Relaxed structures: Fm-3m Au(100) on F-43m GaN(100)

5 cells of Au(100) on 4 of GaN(100), with [031] along [01-1]; the film is strained by −2.2% and −2.2% in the plane and +3.4% along its normal. The learned potential PET-MAD placed the film on the substrate, for up to three pairs of terminations. DFT then relaxed up to 6 Å on each side of the interface, with the rest of the substrate held and the rest of the film rigid, and the same atoms of each slab alone.

The interface (Au30Ga36N36), relaxed in r2SCAN+rVV10:
102
Lattice="0 6.359 0 -6.359 0 0 0 0 46.08" pbc="T T F"
N -0.064 1.591 6.9
N -3.243 4.771 6.9
Ga -6.354 0.264 8.111
Ga -6.354 2.916 8.117
Ga -3.174 3.443 8.111
Ga -3.174 6.096 8.117
N -4.769 0.005 9.218
N -4.768 3.177 9.219
N -1.59 3.185 9.218
N -1.588 6.356 9.219
Ga -4.752 1.591 10.357
Ga -1.607 1.59 10.352
Ga -4.786 4.77 10.352
Ga -1.572 4.77 10.357
N -3.179 1.59 11.473
N -0.001 1.59 11.459
N -6.358 4.77 11.473
N -3.18 4.77 11.459
Ga -3.179 0 12.593
Ga 0 0 12.593
Ga -3.179 3.179 12.593
Ga 0 3.179 12.593
N -4.769 0 13.717
N -1.59 0 13.717
N -4.769 3.179 13.717
N -1.59 3.179 13.717
Ga -4.769 1.59 14.841
Ga -1.59 1.59 14.841
Ga -4.769 4.769 14.841
Ga -1.59 4.769 14.841
N -3.179 1.59 15.966
N 0 1.59 15.966
N -3.179 4.769 15.966
N 0 4.769 15.966
Ga -3.179 0 17.09
Ga 0 0 17.09
Ga -3.179 3.179 17.09
Ga 0 3.179 17.09
N -4.769 0 18.214
N -1.59 0 18.214
N -4.769 3.179 18.214
N -1.59 3.179 18.214
Ga -4.769 1.59 19.338
Ga -1.59 1.59 19.338
Ga -4.769 4.769 19.338
Ga -1.59 4.769 19.338
N -3.179 1.59 20.462
N 0 1.59 20.462
N -3.179 4.769 20.462
N 0 4.769 20.462
Ga -3.183 0.003 21.581
Ga -0.008 0.002 21.585
Ga -3.188 3.178 21.58
Ga -0.012 3.175 21.581
N -4.773 0.01 22.695
N -1.6 0.003 22.705
N -4.782 3.166 22.696
N -1.603 3.177 22.696
Ga -4.779 1.589 23.836
Ga -1.619 1.596 23.826
Ga -4.779 4.766 23.792
Ga -1.608 4.764 23.822
N -0.034 1.631 24.944
N -3.208 4.707 24.912
N -6.357 4.814 24.907
N -3.187 1.552 24.975
Ga -3.316 6.277 26.047
Ga -6.358 0.047 26.054
Ga -3.178 3.139 26.137
Ga -6.345 3.241 26.057
N -4.836 0.123 27.133
N -1.55 3.392 27.124
Au -1.713 5.448 27.785
Au -4.789 3.219 28.036
Au -0.935 2.072 28.718
Au -3.397 0.967 28.778
Au -5.636 5.663 28.927
Au -1.434 0.172 30.731
Au -5.313 1.535 30.76
Au -2.781 2.751 30.822
Au -0.238 3.996 30.79
Au -3.901 5.246 30.928
Au -3.379 0.839 32.939
Au -0.831 2.097 32.916
Au -4.66 3.37 32.949
Au -5.929 5.929 32.917
Au -2.081 4.646 32.951
Au -1.472 0.195 35.044
Au -5.287 1.467 35.044
Au -2.744 2.739 35.044
Au -0.2 4.011 35.044
Au -4.015 5.282 35.044
Au -3.382 0.826 37.184
Au -0.839 2.098 37.184
Au -4.654 3.37 37.184
Au -2.111 4.642 37.184
Au -5.926 5.914 37.184
Au -1.474 0.191 39.312
Au -5.29 1.463 39.312
Au -2.746 2.735 39.312
Au -0.202 4.007 39.312
Au -4.018 5.278 39.312

The strained slab of Fm-3m Au(100) alone (Au30), relaxed in r2SCAN+rVV10:
30
Lattice="0 6.359 0 -6.359 0 0 0 0 24" pbc="T T F"
Au -3.509 0.816 6.76
Au -0.965 2.087 6.76
Au -4.781 3.359 6.76
Au -2.237 4.631 6.76
Au -6.052 5.903 6.76
Au -1.602 0.178 8.848
Au -5.418 1.45 8.848
Au -2.874 2.722 8.848
Au -0.331 3.994 8.848
Au -4.146 5.266 8.848
Au -3.512 0.812 10.957
Au -0.969 2.084 10.957
Au -4.784 3.356 10.957
Au -2.24 4.628 10.957
Au -6.056 5.9 10.957
Au -1.606 0.174 13.06
Au -5.422 1.446 13.06
Au -2.878 2.718 13.06
Au -0.335 3.989 13.06
Au -4.15 5.261 13.06
Au -3.517 0.805 15.2
Au -0.973 2.077 15.2
Au -4.789 3.349 15.2
Au -2.245 4.621 15.2
Au -6.061 5.892 15.2
Au -1.609 0.17 17.328
Au -5.424 1.442 17.328
Au -2.881 2.714 17.328
Au -0.337 3.986 17.328
Au -4.153 5.257 17.328

The interface (Au30Ga36N36), relaxed in r2SCAN+rVV10:
102
Lattice="0 6.359 0 -6.359 0 0 0 0 46.08" pbc="T T F"
Ga -4.768 1.589 6.97
Ga -1.588 4.769 6.97
N -3.102 1.591 7.538
N -0.079 1.592 7.532
N -6.281 4.771 7.538
N -3.258 4.771 7.532
Ga -3.178 0.001 8.664
Ga -0.001 0.003 8.665
Ga -6.358 3.18 8.664
Ga -3.18 3.183 8.665
N -1.59 0.005 9.794
N -4.769 3.185 9.794
N -1.59 3.177 9.793
N -4.769 6.357 9.793
Ga -4.769 1.591 10.914
Ga -1.589 1.591 10.915
Ga -4.769 4.77 10.915
Ga -1.589 4.771 10.914
N -3.179 1.59 12.033
N 0 1.59 12.033
N -3.179 4.769 12.033
N 0 4.769 12.033
Ga -3.179 0 13.158
Ga 0 0 13.158
Ga -3.179 3.179 13.158
Ga 0 3.179 13.158
N -4.769 0 14.282
N -1.59 0 14.282
N -4.769 3.179 14.282
N -1.59 3.179 14.282
Ga -4.769 1.59 15.406
Ga -1.59 1.59 15.406
Ga -4.769 4.769 15.406
Ga -1.59 4.769 15.406
N -3.179 1.59 16.53
N 0 1.59 16.53
N -3.179 4.769 16.53
N 0 4.769 16.53
Ga -3.179 0 17.654
Ga 0 0 17.654
Ga -3.179 3.179 17.654
Ga 0 3.179 17.654
N -4.769 0 18.778
N -1.59 0 18.778
N -4.769 3.179 18.778
N -1.59 3.179 18.778
Ga -4.769 1.59 19.902
Ga -1.59 1.59 19.902
Ga -4.769 4.769 19.902
Ga -1.59 4.769 19.902
N -3.18 1.586 21.022
N 0.001 1.592 21.018
N -6.358 4.769 21.019
N -3.179 4.769 21.024
Ga -6.354 0.001 22.141
Ga -3.171 3.175 22.14
Ga 0 3.18 22.14
Ga -3.186 6.358 22.151
N -4.765 3.182 23.249
N -1.579 6.354 23.246
N -4.782 0.004 23.272
N -1.582 3.17 23.268
Ga -4.725 1.62 24.392
Ga -1.595 1.569 24.388
Ga -4.763 4.749 24.394
Ga -1.643 4.771 24.387
N -6.334 1.569 25.507
N -3.147 1.634 25.491
N -0.037 4.688 25.466
N -3.194 4.807 25.48
Ga -3.284 0.047 26.39
Ga -0.168 3.129 26.501
Au -5.997 6.273 26.919
Au -1.861 2.807 28.421
Au -4.421 1.52 28.466
Au -5.671 4.157 28.593
Au -3.092 5.323 28.617
Au -2.432 0.914 30.53
Au -6.311 2.163 30.52
Au -3.742 3.403 30.613
Au -1.209 4.758 30.611
Au -5.048 6.025 30.604
Au -0.572 0.287 32.684
Au -4.388 1.538 32.703
Au -1.837 2.802 32.698
Au -5.659 4.087 32.689
Au -3.113 5.355 32.703
Au -2.477 0.904 34.809
Au -6.293 2.176 34.809
Au -3.749 3.447 34.809
Au -1.205 4.719 34.809
Au -5.021 5.991 34.809
Au -0.572 0.263 36.948
Au -4.388 1.535 36.948
Au -1.844 2.807 36.948
Au -5.66 4.079 36.948
Au -3.116 5.35 36.948
Au -2.48 0.9 39.077
Au -6.295 2.172 39.077
Au -3.751 3.444 39.077
Au -1.208 4.715 39.077
Au -5.023 5.987 39.077
